Relaxed crystal structures

ScMn2P2 (I4/mmm), relaxed in r2SCAN:
{"group": "I4/mmm", "cell": {"a": 3.681, "c": 10.021}, "sites": [["Sc", "2a", 0, 0, 0], ["Mn", "4d", 0, 0.5, 0.25], ["P", "4e", 0, 0, 0.3889]]}

LiMn2P2 (I4/mmm), relaxed in r2SCAN:
{"group": "I4/mmm", "cell": {"a": 3.918, "c": 10.131}, "sites": [["Li", "2a", 0, 0, 0], ["Mn", "4d", 0, 0.5, 0.25], ["P", "4e", 0, 0, 0.3796]]}

ScMn2P2 (I4/mmm), relaxed in PBE:
{"group": "I4/mmm", "cell": {"a": 3.796, "c": 9.295}, "sites": [["Sc", "2a", 0, 0, 0], ["Mn", "4d", 0, 0.5, 0.25], ["P", "4e", 0, 0, 0.3743]]}

LuMn2P2 (I4/mmm), relaxed in r2SCAN:
{"group": "I4/mmm", "cell": {"a": 3.74, "c": 10.106}, "sites": [["Lu", "2a", 0, 0, 0], ["Mn", "4d", 0, 0.5, 0.25], ["P", "4e", 0, 0, 0.3872]]}

MgMn2P2 (I4/mmm), relaxed in r2SCAN:
{"group": "I4/mmm", "cell": {"a": 3.762, "c": 9.556}, "sites": [["Mg", "2a", 0, 0, 0], ["Mn", "4d", 0, 0.5, 0.25], ["P", "4e", 0, 0, 0.3843]]}
